Relaxed structures from a DFT study of these cases:
- ZrCl4 adsorbed on a full inhibitor layer of butanethiol (bound by BuSH → C4H9* + S* + ½ H2; 2.7 per nm²) on bare W(110)
- the reaction ZrCl4 → ZrCl3* + Cl* at a full inhibitor layer of butanethiol (bound by BuSH → C4H9* + S* + ½ H2; 2.7 per nm²) on bare W(110)
- the reaction [S]* + ZrCl4 → Cl* + [S]ZrCl3* at a full inhibitor layer of butanethiol (bound by BuSH → C4H9* + S* + ½ H2; 2.7 per nm²) on bare W(110)
- ZrCl4 adsorbed on a full inhibitor layer of butanethiol (bound by BuSH → C4H9* + S* + ½ H2; 2.7 per nm²), less one molecule per cell, on bare W(110)
- the reaction ZrCl4 → ZrCl3* + Cl* at a full inhibitor layer of butanethiol (bound by BuSH → C4H9* + S* + ½ H2; 2.7 per nm²), less one molecule per cell, on bare W(110)

They can include metastable forms and reference structures, such as a clean host or a free molecule. Learned potentials proposed many of the starting structures, and made any amorphous part.

A slab (C16H36S4W84), relaxed in r2SCAN+rVV10 with the first 42 atoms held:
140
Lattice="12.9382 0 0 -5.9863 11.47 0 0 0 25" pbc="T T F"
W 3.862 0.273 6
W 11.586 0.819 6
W 6.373 1.365 6
W 1.159 1.912 6
W 8.883 2.458 6
W 3.669 3.004 6
W -1.545 3.55 6
W 6.179 4.096 6
W 0.965 4.643 6
W 8.69 5.189 6
W 3.476 5.735 6
W -1.738 6.281 6
W 5.986 6.827 6
W 0.772 7.374 6
W 8.497 7.92 6
W 3.283 8.466 6
W -1.931 9.012 6
W 5.793 9.558 6
W 0.579 10.104 6
W -4.635 10.651 6
W 3.09 11.197 6
W 0 0 8.235
W 7.724 0.546 8.235
W 2.51 1.092 8.235
W 10.235 1.639 8.235
W 5.021 2.185 8.235
W -0.193 2.731 8.235
W 7.531 3.277 8.235
W 2.317 3.823 8.235
W 10.042 4.37 8.235
W 4.828 4.916 8.235
W -0.386 5.462 8.235
W 7.338 6.008 8.235
W 2.124 6.554 8.235
W -3.09 7.101 8.235
W 4.635 7.647 8.235
W -0.579 8.193 8.235
W 7.145 8.739 8.235
W 1.931 9.285 8.235
W -3.283 9.832 8.235
W 4.441 10.378 8.235
W -0.772 10.924 8.235
W -1.538 3.545 10.394
W 5.959 6.837 10.443
W 3.256 8.469 10.449
W 0.584 10.097 10.445
W 3.875 0.258 10.465
W 11.602 0.832 10.479
W 6.39 1.375 10.479
W 1.173 1.906 10.479
W 8.88 2.464 10.479
W 3.675 2.985 10.487
W 6.19 4.114 10.488
W 0.978 4.634 10.479
W 8.693 5.198 10.456
W 3.46 5.729 10.499
W -1.745 6.293 10.497
W 0.761 7.368 10.475
W 8.487 7.92 10.485
W -1.946 9.007 10.506
W 5.785 9.578 10.481
W -4.625 10.667 10.52
W 3.109 11.209 10.475
W 7.755 0.493 12.601
W -0.245 2.808 12.584
W 10.084 4.321 12.565
W 4.818 4.855 12.634
W 7.151 8.741 12.605
W 1.954 9.251 12.599
W 4.467 10.359 12.608
W -0.785 10.942 12.637
W 2.619 1.116 12.684
W 10.241 1.634 12.711
W 5.065 2.21 12.651
W 7.582 3.281 12.732
W -0.446 5.464 12.655
W 7.309 6.051 12.673
W 2.134 6.534 12.682
W 4.636 7.676 12.66
W -0.538 8.286 12.67
W -3.339 9.787 12.749
W 0.038 0.032 12.753
W 2.293 3.883 12.78
W -3.123 7.059 12.764
C 4.446 0.974 14.432
C 8.522 1.683 14.379
S 1.009 1.868 14.373
S 8.743 5.098 14.379
S 5.592 6.325 14.42
S -1.304 6.909 14.432
C -5.1 9.894 14.422
H 3.359 0.778 14.65
H 10.783 1.873 14.622
H -1.116 11.395 14.628
H 7.915 0.799 14.728
H 7.877 2.562 14.694
C 2.328 5.218 14.693
H 2.453 6.359 14.667
H -2.842 9.877 14.732
H 7.19 10.783 14.715
H 7.202 9.044 14.779
H 3.315 4.993 15.115
C 9.803 1.737 15.216
H 0.385 4.442 15.349
C -3.845 9.936 15.291
H 3.945 11.086 15.508
C 4.93 1.807 15.638
H 6.018 1.917 15.594
H 4.52 2.82 15.563
H 9.814 2.669 15.792
C 1.265 4.937 15.774
H -3.835 7.855 15.81
H -3.779 10.914 15.779
C 10.015 0.525 16.118
H 0.893 5.885 16.18
C -3.787 8.818 16.328
H 11.04 0.551 16.501
H 2.327 3.215 16.493
H -1.636 8.882 16.585
H 7.993 0.407 16.916
C 1.82 4.09 16.914
H 8.251 8.889 16.948
H 4.952 0.182 17.05
H 3.454 1.103 17.038
C 4.546 1.199 16.985
C -2.541 8.898 17.197
C 9.024 0.479 17.274
H 0 3.011 17.356
H 2.585 4.664 17.449
H -2.536 9.815 17.791
H 9.1 1.374 17.896
C 0.734 3.632 17.877
H -2.49 8.051 17.883
H 3.222 11.081 17.908
C 5.047 2.041 18.15
H 6.136 2.13 18.126
H 4.632 3.051 18.104
H 0.201 4.485 18.303
H 1.145 3.046 18.702
H 4.768 1.605 19.111

A slab (C16H36S4W84), relaxed in r2SCAN+rVV10 with the first 42 atoms held:
140
Lattice="12.9382 0 0 -5.9863 11.47 0 0 0 25" pbc="T T F"
W 3.862 0.273 6
W 11.586 0.819 6
W 6.373 1.365 6
W 1.159 1.912 6
W 8.883 2.458 6
W 3.669 3.004 6
W -1.545 3.55 6
W 6.179 4.096 6
W 0.965 4.643 6
W 8.69 5.189 6
W 3.476 5.735 6
W -1.738 6.281 6
W 5.986 6.827 6
W 0.772 7.374 6
W 8.497 7.92 6
W 3.283 8.466 6
W -1.931 9.012 6
W 5.793 9.558 6
W 0.579 10.104 6
W -4.635 10.651 6
W 3.09 11.197 6
W 0 0 8.235
W 7.724 0.546 8.235
W 2.51 1.092 8.235
W 10.235 1.639 8.235
W 5.021 2.185 8.235
W -0.193 2.731 8.235
W 7.531 3.277 8.235
W 2.317 3.823 8.235
W 10.042 4.37 8.235
W 4.828 4.916 8.235
W -0.386 5.462 8.235
W 7.338 6.008 8.235
W 2.124 6.554 8.235
W -3.09 7.101 8.235
W 4.635 7.647 8.235
W -0.579 8.193 8.235
W 7.145 8.739 8.235
W 1.931 9.285 8.235
W -3.283 9.832 8.235
W 4.441 10.378 8.235
W -0.772 10.924 8.235
W -1.537 3.538 10.417
W 0.573 10.112 10.445
W 3.874 0.274 10.46
W 11.589 0.82 10.479
W 6.366 1.366 10.466
W 1.158 1.901 10.481
W 8.883 2.455 10.478
W 3.668 2.985 10.497
W 6.182 4.111 10.495
W 0.978 4.633 10.464
W 8.705 5.193 10.467
W 3.475 5.754 10.496
W -1.737 6.277 10.491
W 5.975 6.842 10.469
W 0.771 7.365 10.482
W 8.477 7.906 10.466
W 3.264 8.475 10.454
W -1.942 8.998 10.482
W 5.788 9.556 10.487
W -4.637 10.652 10.499
W 3.088 11.206 10.469
W 7.774 0.522 12.64
W -0.207 2.735 12.624
W 7.541 3.241 12.632
W 2.342 3.863 12.646
W 10.052 4.321 12.602
W 4.78 4.884 12.65
W 1.902 9.243 12.604
W -3.291 9.79 12.619
W 4.433 10.431 12.62
W -0.773 10.922 12.624
W 2.578 1.057 12.699
W 10.268 1.632 12.708
W 5.072 2.201 12.731
W -0.417 5.448 12.65
W 7.333 6.083 12.686
W 2.102 6.554 12.703
W -3.127 7.114 12.698
W 4.61 7.722 12.712
W -0.589 8.254 12.662
W 7.134 8.797 12.722
W -5.931 11.424 12.706
C 9.455 0.361 14.399
C 4.359 0.863 14.398
S 1.383 2.441 14.401
S 8.499 4.679 14.378
S 5.644 6.295 14.425
S -1.431 6.819 14.412
C 2.805 7.921 14.391
H 8.355 0.222 14.649
H 10.575 2.296 14.61
H 5.48 2.806 14.618
H 1.648 6.013 14.643
C 7.454 9.916 14.647
H 3.295 0.676 14.698
H 3.849 8.157 14.719
H 2.253 8.879 14.655
H 3.932 10.853 14.719
H -1.122 11.356 14.677
H -3.252 9.917 14.757
H 7.175 11.002 14.793
C 10.005 1.505 15.235
C 4.914 1.996 15.241
C 2.274 6.778 15.241
H 6.643 9.411 15.199
C -4.165 9.686 15.379
H 9.175 2.102 15.625
H 3.114 6.178 15.6
H -4.071 8.62 15.606
H 4.089 2.572 15.669
H 6.731 1.031 15.805
H 11.812 0.565 15.89
H 0.561 7.824 16.003
C 10.99 1.134 16.332
C 5.923 1.58 16.302
H -0.906 3.028 16.33
H 1.969 0.105 16.406
H 6.973 3.473 16.407
C 1.369 7.199 16.393
H 0.21 5.374 16.465
H -1.829 10.289 16.727
C -3.985 10.507 16.654
H 10.484 0.467 17.04
H 5.431 0.874 16.979
C 11.528 2.368 17.042
C 6.475 2.767 17.076
C 0.803 5.999 17.137
H 1.964 7.825 17.068
H -4.85 10.319 17.302
C -2.695 10.157 17.382
H 10.72 2.937 17.509
H 5.675 3.305 17.59
H 1.603 5.38 17.551
H -2.7 9.111 17.699
H -0.69 2.1 17.816
H 7.199 2.447 17.828
H 0.157 6.312 17.958
H -2.547 10.778 18.267

A slab (C16Cl4H36S4W84Zr), relaxed in r2SCAN+rVV10 with the first 42 atoms held:
145
Lattice="12.9382 0 0 -5.9863 11.47 0 0 0 27.5" pbc="T T F"
W 3.862 0.273 6
W 11.586 0.819 6
W 6.373 1.365 6
W 1.159 1.912 6
W 8.883 2.458 6
W 3.669 3.004 6
W -1.545 3.55 6
W 6.179 4.096 6
W 0.965 4.643 6
W 8.69 5.189 6
W 3.476 5.735 6
W -1.738 6.281 6
W 5.986 6.827 6
W 0.772 7.374 6
W 8.497 7.92 6
W 3.283 8.466 6
W -1.931 9.012 6
W 5.793 9.558 6
W 0.579 10.104 6
W -4.635 10.651 6
W 3.09 11.197 6
W 0 0 8.235
W 7.724 0.546 8.235
W 2.51 1.092 8.235
W 10.235 1.639 8.235
W 5.021 2.185 8.235
W -0.193 2.731 8.235
W 7.531 3.277 8.235
W 2.317 3.823 8.235
W 10.042 4.37 8.235
W 4.828 4.916 8.235
W -0.386 5.462 8.235
W 7.338 6.008 8.235
W 2.124 6.554 8.235
W -3.09 7.101 8.235
W 4.635 7.647 8.235
W -0.579 8.193 8.235
W 7.145 8.739 8.235
W 1.931 9.285 8.235
W -3.283 9.832 8.235
W 4.441 10.378 8.235
W -0.772 10.924 8.235
W -1.55 3.554 10.423
W 0.578 10.106 10.446
W 3.893 0.263 10.457
W 11.588 0.824 10.476
W 6.372 1.356 10.461
W 1.165 1.912 10.463
W 8.884 2.461 10.475
W 3.674 3.017 10.501
W 6.17 4.102 10.513
W 0.975 4.639 10.451
W 8.696 5.194 10.476
W 3.468 5.733 10.52
W -1.744 6.284 10.478
W 5.969 6.827 10.483
W 0.774 7.367 10.482
W 8.479 7.926 10.482
W 3.272 8.47 10.452
W -1.933 9.009 10.483
W 5.797 9.572 10.473
W -4.639 10.655 10.481
W 3.097 11.199 10.47
W 2.539 1.058 12.544
W 7.804 0.502 12.616
W -0.244 2.788 12.592
W 7.505 3.203 12.625
W 10.024 4.355 12.649
W -0.409 5.446 12.627
W 7.173 8.761 12.625
W 1.917 9.231 12.614
W 4.48 10.411 12.641
W -0.759 10.92 12.639
W 0.043 0.032 12.736
W 10.26 1.638 12.69
W 2.304 3.791 12.724
W 4.822 4.891 12.669
W 7.409 6.035 12.748
W 2.098 6.573 12.713
W -3.104 7.14 12.667
W 4.645 7.735 12.681
W -0.591 8.236 12.655
W -3.305 9.851 12.744
W 5.061 2.111 12.808
S 1.157 1.911 14.333
C 9.491 0.327 14.379
S 5.637 6.389 14.412
S -1.452 6.731 14.394
C -5.003 9.956 14.422
S 8.415 4.43 14.488
C 2.628 7.952 14.48
H 10.633 2.249 14.599
Cl 3.98 3.621 14.627
H 1.658 5.928 14.593
H -2.721 10.183 14.583
H -0.719 11.1 14.639
H 8.411 0.166 14.66
C 5.103 0.766 14.67
H 2.124 8.951 14.681
H 3.985 10.814 14.682
H 7.267 10.829 14.701
H 3.647 8.097 14.873
H 7.363 9.103 14.854
H 4.109 0.817 15.131
H 7.078 1.497 15.219
C 10.072 1.451 15.221
C 1.905 6.864 15.243
C -3.702 10.122 15.207
H 0.898 7.197 15.509
H 9.259 2.045 15.647
C 6.127 1.255 15.705
H -3.521 8.069 15.737
H -3.689 11.117 15.664
H 11.902 0.511 15.815
H 5.774 2.205 16.112
H -1.262 9.187 16.109
H 3.623 5.943 16.167
C -3.423 9.04 16.235
C 11.077 1.052 16.29
Zr 7.345 5.945 16.299
H -0.88 2.983 16.359
H 1.673 4.345 16.394
H 0.689 10.778 16.449
C 2.629 6.292 16.455
C 6.369 0.282 16.856
C -2.049 9.151 16.867
H 10.595 0.345 16.975
C 11.596 2.267 17.045
H -4.192 9.089 17.006
C 1.837 5.163 17.101
H 2.785 7.109 17.168
Cl 6.423 7.99 17.163
H 5.425 0.108 17.378
H 8.379 0.93 17.361
H 0.856 5.51 17.436
Cl 6.024 4.411 17.479
Cl 9.391 5.873 17.504
H -1.856 8.291 17.51
H -1.979 10.052 17.479
H 10.784 2.784 17.561
C 7.411 0.785 17.846
H -0.594 1.983 17.787
H 2.368 4.757 17.963
H 7.114 1.744 18.274
H 7.556 0.078 18.664

A slab (C16ClH36S3W84), relaxed in r2SCAN+rVV10 with the first 42 atoms held:
140
Lattice="12.9382 0 0 -5.9863 11.47 0 0 0 27.5" pbc="T T F"
W 3.862 0.273 6
W 11.586 0.819 6
W 6.373 1.365 6
W 1.159 1.912 6
W 8.883 2.458 6
W 3.669 3.004 6
W -1.545 3.55 6
W 6.179 4.096 6
W 0.965 4.643 6
W 8.69 5.189 6
W 3.476 5.735 6
W -1.738 6.281 6
W 5.986 6.827 6
W 0.772 7.374 6
W 8.497 7.92 6
W 3.283 8.466 6
W -1.931 9.012 6
W 5.793 9.558 6
W 0.579 10.104 6
W -4.635 10.651 6
W 3.09 11.197 6
W 0 0 8.235
W 7.724 0.546 8.235
W 2.51 1.092 8.235
W 10.235 1.639 8.235
W 5.021 2.185 8.235
W -0.193 2.731 8.235
W 7.531 3.277 8.235
W 2.317 3.823 8.235
W 10.042 4.37 8.235
W 4.828 4.916 8.235
W -0.386 5.462 8.235
W 7.338 6.008 8.235
W 2.124 6.554 8.235
W -3.09 7.101 8.235
W 4.635 7.647 8.235
W -0.579 8.193 8.235
W 7.145 8.739 8.235
W 1.931 9.285 8.235
W -3.283 9.832 8.235
W 4.441 10.378 8.235
W -0.772 10.924 8.235
W -1.557 3.557 10.443
W 0.987 4.636 10.442
W 8.711 5.189 10.438
W 3.89 0.264 10.463
W 11.583 0.828 10.479
W 6.368 1.357 10.473
W 1.168 1.91 10.467
W 8.881 2.462 10.476
W 3.677 3.014 10.517
W 6.172 4.088 10.503
W 3.48 5.735 10.526
W -1.74 6.287 10.461
W 5.979 6.822 10.471
W 0.77 7.367 10.488
W 8.477 7.935 10.468
W 3.273 8.468 10.451
W -1.932 9.004 10.492
W 5.791 9.568 10.485
W 0.57 10.101 10.451
W -4.644 10.654 10.491
W 3.092 11.201 10.474
W 7.793 0.51 12.615
W 2.543 1.039 12.568
W -0.211 2.753 12.592
W 7.561 3.277 12.596
W 10.032 4.383 12.629
W -0.343 5.42 12.602
W 7.378 5.984 12.635
W -3.151 7.113 12.632
W 7.117 8.732 12.628
W 1.897 9.234 12.605
W 4.457 10.445 12.644
W -0.781 10.905 12.641
W 0.032 0.015 12.742
W 10.255 1.682 12.72
W 2.33 3.793 12.739
W 4.87 4.936 12.694
W 2.096 6.557 12.722
W 4.567 7.749 12.703
W -0.623 8.197 12.671
W 5.062 2.116 12.809
W -3.326 9.821 12.752
C 9.458 0.377 14.395
S 1.196 1.933 14.359
S -1.682 6.326 14.356
S 5.901 6.573 14.391
C 2.687 7.93 14.45
C -5.072 9.922 14.448
H 10.593 2.305 14.626
Cl 4.046 3.682 14.65
H 1.678 5.934 14.637
H -0.817 11.101 14.637
H 8.373 0.221 14.663
C 5.028 0.771 14.672
H 2.211 8.942 14.655
H -2.794 9.975 14.683
H 7.259 10.834 14.726
H 3.952 10.862 14.692
H 3.722 8.064 14.83
H 7.235 9.106 14.86
H 4.02 0.829 15.103
C 10.036 1.497 15.246
H 6.971 1.537 15.297
C 1.953 6.872 15.257
C -3.784 9.967 15.272
H 0.964 7.242 15.544
H 9.222 2.085 15.678
H -3.802 7.866 15.681
H 11.855 0.531 15.814
C 6.024 1.222 15.754
H -3.718 10.927 15.794
H 3.692 5.972 16.141
H 5.626 2.12 16.239
C -3.658 8.796 16.241
H -1.495 8.766 16.244
C 11.049 1.086 16.304
H -0.859 2.989 16.344
H 0.697 10.726 16.32
H 1.764 4.364 16.44
C 2.705 6.317 16.459
C 6.294 0.157 16.813
H 10.564 0.394 17.001
C 11.611 2.291 17.044
C -2.321 8.777 16.962
H -4.48 8.861 16.963
C 1.935 5.191 17.135
H 2.873 7.143 17.161
H -0.641 11.332 17.273
H 8.232 0.896 17.448
H 0.958 5.538 17.481
H 10.82 2.828 17.574
H -2.226 7.891 17.591
H -2.202 9.658 17.598
H -0.572 1.994 17.773
C 7.267 0.627 17.886
H 2.479 4.798 17.995
H 6.885 1.511 18.401
H 1.461 11.324 18.635

A molecule (Cl3SZr, net moment 1 μB), relaxed in r2SCAN+rVV10:
5
Cl3SZr
S 0.755 -0.645 -2.123
Zr -0.029 0.02 0.061
Cl -1.794 -1.368 0.687
Cl 1.85 -0.233 1.406
Cl -0.781 2.225 -0.032

A slab (C12Cl4H27S3W84Zr), relaxed in r2SCAN+rVV10 with the first 42 atoms held:
131
Lattice="12.9382 0 0 -5.9863 11.47 0 0 0 25" pbc="T T F"
W 3.862 0.273 6
W 11.586 0.819 6
W 6.373 1.365 6
W 1.159 1.912 6
W 8.883 2.458 6
W 3.669 3.004 6
W -1.545 3.55 6
W 6.179 4.096 6
W 0.965 4.643 6
W 8.69 5.189 6
W 3.476 5.735 6
W -1.738 6.281 6
W 5.986 6.827 6
W 0.772 7.374 6
W 8.497 7.92 6
W 3.283 8.466 6
W -1.931 9.012 6
W 5.793 9.558 6
W 0.579 10.104 6
W -4.635 10.651 6
W 3.09 11.197 6
W 0 0 8.235
W 7.724 0.546 8.235
W 2.51 1.092 8.235
W 10.235 1.639 8.235
W 5.021 2.185 8.235
W -0.193 2.731 8.235
W 7.531 3.277 8.235
W 2.317 3.823 8.235
W 10.042 4.37 8.235
W 4.828 4.916 8.235
W -0.386 5.462 8.235
W 7.338 6.008 8.235
W 2.124 6.554 8.235
W -3.09 7.101 8.235
W 4.635 7.647 8.235
W -0.579 8.193 8.235
W 7.145 8.739 8.235
W 1.931 9.285 8.235
W -3.283 9.832 8.235
W 4.441 10.378 8.235
W -0.772 10.924 8.235
W -1.545 3.551 10.427
W 3.876 0.253 10.466
W 11.586 0.826 10.469
W 6.374 1.353 10.458
W 1.168 1.907 10.48
W 8.889 2.456 10.466
W 3.673 3.007 10.472
W 6.17 4.107 10.497
W 0.974 4.641 10.461
W 8.685 5.196 10.503
W 3.471 5.738 10.478
W -1.748 6.281 10.493
W 5.98 6.829 10.465
W 0.768 7.373 10.484
W 8.477 7.921 10.483
W 3.276 8.46 10.47
W -1.942 9.006 10.492
W 5.8 9.568 10.456
W 0.577 10.104 10.461
W -4.636 10.658 10.479
W 3.091 11.199 10.474
W 2.537 1.097 12.611
W -0.218 2.77 12.626
W 7.528 3.204 12.636
W 10.028 4.321 12.649
W -0.418 5.455 12.635
W 4.602 7.73 12.607
W 7.122 8.713 12.634
W 1.899 9.222 12.642
W 4.457 10.424 12.628
W -0.76 10.916 12.638
W 7.796 0.498 12.652
W 10.281 1.634 12.685
W 5.075 2.221 12.695
W 2.358 3.843 12.654
W 4.796 4.849 12.684
W 2.118 6.541 12.717
W -3.142 7.134 12.685
W -0.594 8.241 12.673
W -3.329 9.846 12.742
W -5.968 11.447 12.672
W 7.32 6.053 12.765
C 9.497 0.354 14.387
S 1.404 2.348 14.365
S -1.471 6.761 14.397
C 2.912 7.82 14.396
C -5.041 9.997 14.379
H 10.789 2.194 14.545
S 8.439 4.568 14.473
H 1.659 5.962 14.598
H -2.767 9.991 14.636
H 8.418 0.26 14.714
H 3.989 7.974 14.685
H 2.43 8.804 14.688
H 7.282 9.124 14.748
H 3.969 10.829 14.681
H -5.683 10.888 14.671
Cl 4.863 0.862 14.823
Cl 5.639 5.805 14.898
C 10.149 1.465 15.187
C 2.308 6.704 15.225
C -3.771 10.068 15.219
Zr 6.053 3.275 15.292
H 9.38 2.121 15.59
H 3.09 6.045 15.607
H -3.675 11.069 15.648
H 11.923 0.446 15.843
H -3.758 8.011 15.833
H 0.601 7.8 15.927
C 11.111 1.036 16.284
C 1.375 7.148 16.343
C -3.652 8.997 16.298
H -0.752 2.914 16.351
H 0.179 5.343 16.377
H -1.489 9.009 16.357
Cl 4.096 3.555 16.68
Cl 7.366 2.098 16.93
H 10.568 0.373 16.966
C 11.667 2.237 17.034
H 1.964 7.756 17.039
H -4.494 9.119 16.988
C -2.332 9.102 17.047
C 0.756 5.962 17.068
H 10.86 2.795 17.514
H 1.528 5.331 17.514
H -2.244 10.065 17.555
H -0.56 1.933 17.803
H -2.241 8.313 17.794
H 0.083 6.293 17.86

A slab (C12Cl4H27S3W84Zr), relaxed in r2SCAN+rVV10 with the first 42 atoms held:
131
Lattice="12.9382 0 0 -5.9863 11.47 0 0 0 25" pbc="T T F"
W 3.862 0.273 6
W 11.586 0.819 6
W 6.373 1.365 6
W 1.159 1.912 6
W 8.883 2.458 6
W 3.669 3.004 6
W -1.545 3.55 6
W 6.179 4.096 6
W 0.965 4.643 6
W 8.69 5.189 6
W 3.476 5.735 6
W -1.738 6.281 6
W 5.986 6.827 6
W 0.772 7.374 6
W 8.497 7.92 6
W 3.283 8.466 6
W -1.931 9.012 6
W 5.793 9.558 6
W 0.579 10.104 6
W -4.635 10.651 6
W 3.09 11.197 6
W 0 0 8.235
W 7.724 0.546 8.235
W 2.51 1.092 8.235
W 10.235 1.639 8.235
W 5.021 2.185 8.235
W -0.193 2.731 8.235
W 7.531 3.277 8.235
W 2.317 3.823 8.235
W 10.042 4.37 8.235
W 4.828 4.916 8.235
W -0.386 5.462 8.235
W 7.338 6.008 8.235
W 2.124 6.554 8.235
W -3.09 7.101 8.235
W 4.635 7.647 8.235
W -0.579 8.193 8.235
W 7.145 8.739 8.235
W 1.931 9.285 8.235
W -3.283 9.832 8.235
W 4.441 10.378 8.235
W -0.772 10.924 8.235
W 3.881 0.255 10.442
W -1.54 3.544 10.411
W 5.956 6.826 10.439
W 0.577 10.111 10.437
W 11.601 0.821 10.476
W 6.385 1.386 10.482
W 1.169 1.905 10.472
W 8.879 2.456 10.478
W 3.671 3.006 10.492
W 6.182 4.101 10.503
W 0.972 4.633 10.476
W 8.681 5.193 10.458
W 3.461 5.735 10.491
W -1.75 6.282 10.496
W 0.772 7.365 10.49
W 8.486 7.92 10.488
W 3.278 8.465 10.468
W -1.953 8.988 10.489
W 5.804 9.569 10.472
W -4.623 10.658 10.504
W 3.1 11.203 10.48
W 7.785 0.467 12.626
W 2.645 1.092 12.622
W -0.24 2.778 12.605
W 10.027 4.293 12.568
W -0.573 8.255 12.648
W 7.121 8.709 12.62
W 1.917 9.235 12.631
W 4.492 10.438 12.634
W -0.739 10.9 12.579
W 0.069 0.027 12.735
W 10.255 1.634 12.706
W 5.066 2.109 12.654
W 7.54 3.318 12.726
W 2.314 3.814 12.672
W 4.773 4.929 12.691
W -0.43 5.456 12.669
W 7.264 6.031 12.66
W 2.102 6.56 12.696
W -3.14 7.058 12.747
W 4.616 7.694 12.657
W -3.304 9.818 12.748
S 1.212 1.976 14.34
C 9.454 0.361 14.408
S 8.744 5.122 14.422
S -1.349 6.885 14.423
C 2.892 7.92 14.355
C -5.026 9.934 14.386
H 10.58 2.303 14.598
H 2.491 8.973 14.573
H 8.374 0.196 14.691
H 3.972 8.038 14.669
H 7.29 9.067 14.746
H -2.762 9.926 14.691
H 7.256 10.814 14.685
H 3.958 10.868 14.731
Cl 6.471 2.403 14.829
H 1.571 6.21 14.848
Cl 4.047 4.378 15.137
C 10.016 1.514 15.23
C -3.77 10.005 15.254
Zr 6.393 5.137 15.43
C 2.216 6.991 15.357
H 9.195 2.108 15.641
H -3.687 11.007 15.684
H 11.832 0.569 15.862
H 2.981 6.415 15.873
H -3.782 7.948 15.865
H 0.587 8.305 15.853
C 11.014 1.139 16.315
H -0.889 3.042 16.314
C -3.707 8.933 16.337
C 1.345 7.715 16.376
Cl 5.823 7.233 16.455
H -1.551 8.927 16.545
H 0.05 6.043 16.85
H 1.99 8.425 16.908
H 10.514 0.472 17.025
C 11.551 2.375 17.024
H -4.592 9.043 16.971
C -2.44 9.029 17.172
Cl 7.36 4.204 17.444
C 0.704 6.752 17.363
H 10.74 2.934 17.496
H -2.38 9.989 17.69
H -0.664 2.106 17.794
H 1.465 6.181 17.899
H -2.414 8.237 17.921
H 0.103 7.286 18.1

A slab (C12Cl4H27S3W84Zr), relaxed in r2SCAN+rVV10 with the first 42 atoms held:
131
Lattice="12.9382 0 0 -5.9863 11.47 0 0 0 25" pbc="T T F"
W 3.862 0.273 6
W 11.586 0.819 6
W 6.373 1.365 6
W 1.159 1.912 6
W 8.883 2.458 6
W 3.669 3.004 6
W -1.545 3.55 6
W 6.179 4.096 6
W 0.965 4.643 6
W 8.69 5.189 6
W 3.476 5.735 6
W -1.738 6.281 6
W 5.986 6.827 6
W 0.772 7.374 6
W 8.497 7.92 6
W 3.283 8.466 6
W -1.931 9.012 6
W 5.793 9.558 6
W 0.579 10.104 6
W -4.635 10.651 6
W 3.09 11.197 6
W 0 0 8.235
W 7.724 0.546 8.235
W 2.51 1.092 8.235
W 10.235 1.639 8.235
W 5.021 2.185 8.235
W -0.193 2.731 8.235
W 7.531 3.277 8.235
W 2.317 3.823 8.235
W 10.042 4.37 8.235
W 4.828 4.916 8.235
W -0.386 5.462 8.235
W 7.338 6.008 8.235
W 2.124 6.554 8.235
W -3.09 7.101 8.235
W 4.635 7.647 8.235
W -0.579 8.193 8.235
W 7.145 8.739 8.235
W 1.931 9.285 8.235
W -3.283 9.832 8.235
W 4.441 10.378 8.235
W -0.772 10.924 8.235
W 3.877 0.258 10.445
W 6.385 1.347 10.437
W -1.552 3.565 10.43
W 0.989 4.638 10.447
W 11.589 0.831 10.481
W 1.162 1.904 10.466
W 8.903 2.464 10.473
W 3.667 3.006 10.465
W 6.177 4.114 10.486
W 8.688 5.201 10.512
W 3.474 5.734 10.478
W -1.743 6.282 10.475
W 5.982 6.829 10.466
W 0.772 7.38 10.501
W 8.468 7.931 10.467
W 3.277 8.462 10.476
W -1.931 9.01 10.491
W 5.798 9.579 10.464
W 0.576 10.097 10.486
W -4.64 10.672 10.493
W 3.096 11.197 10.482
W 2.637 1.084 12.623
W -0.22 2.788 12.602
W 7.539 3.216 12.606
W -0.369 5.449 12.605
W -3.149 7.17 12.634
W 4.604 7.733 12.614
W 7.105 8.702 12.621
W 4.45 10.438 12.643
W -0.742 10.956 12.635
W 0.055 0.03 12.725
W 7.788 0.56 12.665
W 10.28 1.665 12.687
W 5.074 2.175 12.666
W 2.355 3.796 12.651
W 10.049 4.392 12.722
W 4.801 4.854 12.651
W 2.132 6.514 12.711
W -0.648 8.167 12.708
W 1.899 9.224 12.694
W -3.327 9.838 12.722
W 7.326 6.046 12.786
S 1.226 1.998 14.333
C 9.492 0.368 14.384
S -1.687 6.389 14.377
C -5.031 9.964 14.351
S 8.362 4.484 14.492
H 1.733 5.814 14.532
C 2.96 7.715 14.452
H 10.728 2.233 14.607
Cl 0.102 9.658 14.621
H 8.425 0.258 14.72
H 4.049 7.813 14.714
H 7.271 9.076 14.671
H -2.793 9.859 14.689
H 3.97 10.839 14.673
H 7.259 10.834 14.682
H 2.554 8.679 14.826
Cl 5.571 5.667 14.938
C 10.12 1.47 15.224
Zr 5.92 3.092 15.198
C 2.343 6.55 15.207
C -3.791 9.97 15.247
H 9.327 2.085 15.648
H 3.123 5.884 15.58
H -3.677 10.957 15.707
H 11.889 0.426 15.843
H -3.963 7.902 15.788
H 0.519 7.457 15.899
H 0.366 4.959 16.225
C 11.085 1.009 16.305
C 1.349 6.882 16.313
C -3.802 8.86 16.294
H -0.768 2.878 16.41
Cl 3.893 3.194 16.493
H -1.671 8.558 16.509
Cl 6.972 1.414 16.569
H -4.673 9.029 16.938
H 10.542 0.331 16.973
C 0.824 5.614 16.972
H 1.85 7.523 17.046
C 11.658 2.185 17.081
C -2.532 8.815 17.128
H 1.628 5.055 17.453
H 10.864 2.735 17.591
H -2.331 9.78 17.6
H 0.064 5.845 17.72
H -0.559 1.855 17.83
H -2.612 8.063 17.914
